Relaxed crystal structures

SbI3Cl8 (P-1), relaxed in r2SCAN+D4:
{"group": "P-1", "cell": {"a": 7.096, "b": 7.133, "c": 7.752, "alpha": 89.4, "beta": 83.36, "gamma": 81.56}, "sites": [["Sb", "1a", 0, 0, 0], ["I", "1g", 0, 0.5, 0.5], ["I", "2i", 0.3403, 0.265, 0.33], ["Cl", "2i", 0.113, 0.9686, 0.7022], ["Cl", "2i", 0.1673, 0.2771, 0.0166], ["Cl", "2i", 0.2773, 0.7944, 0.0671], ["Cl", "2i", 0.4997, 0.256, 0.5822]]}

Hg2ICl (I4mm), relaxed in r2SCAN+D4:
{"group": "I4mm", "cell": {"a": 4.783, "c": 11.305}, "sites": [["Hg", "2a", 0, 0, 0.1145], ["Hg", "2a", 0, 0, 0.8857], ["I", "2a", 0, 0, 0.3551], ["Cl", "2a", 0, 0, 0.668]]}

SiICl (P21/m), relaxed in r2SCAN+D4:
{"group": "P2_1/m", "cell": {"a": 7.264, "b": 4.047, "c": 6.956, "beta": 102.78}, "sites": [["Si", "2e", 0.0813, 0.25, 0.9835], ["I", "2e", 0.374, 0.25, 0.2374], ["Cl", "2e", 0.1356, 0.25, 0.7058]]}

GeICl (P3m1), relaxed in r2SCAN+rVV10:
{"group": "P3m1", "cell": {"a": 4.068, "c": 6.302}, "sites": [["Ge", "1a", 0, 0, 0], ["I", "1b", "1/3", "2/3", 0.2867], ["Cl", "1c", "2/3", "1/3", 0.7813]]}

Ge2I3Cl (P3m1), relaxed in r2SCAN+D4:
{"group": "P3m1", "cell": {"a": 4.176, "c": 13.342}, "sites": [["Ge", "1a", 0, 0, 0], ["Ge", "1a", 0, 0, 0.469], ["I", "1b", "1/3", "2/3", 0.1319], ["I", "1b", "1/3", "2/3", 0.6032], ["I", "1c", "2/3", "1/3", 0.8662], ["Cl", "1c", "2/3", "1/3", 0.3698]]}

YSbI6 (P312), relaxed in PBE+D3:
{"group": "P312", "cell": {"a": 7.427, "c": 6.877}, "sites": [["Sb", "1c", "1/3", "2/3", 0], ["Y", "1e", "2/3", "1/3", 0], ["I", "6l", 0.3361, 0.0016, 0.2541]]}

BiSbI6 (P312), relaxed in r2SCAN+D4:
{"group": "P312", "cell": {"a": 7.524, "c": 7.081}, "sites": [["Sb", "1c", "1/3", "2/3", 0], ["Bi", "1e", "2/3", "1/3", 0], ["I", "6l", 0.3352, 0.9943, 0.2522]]}
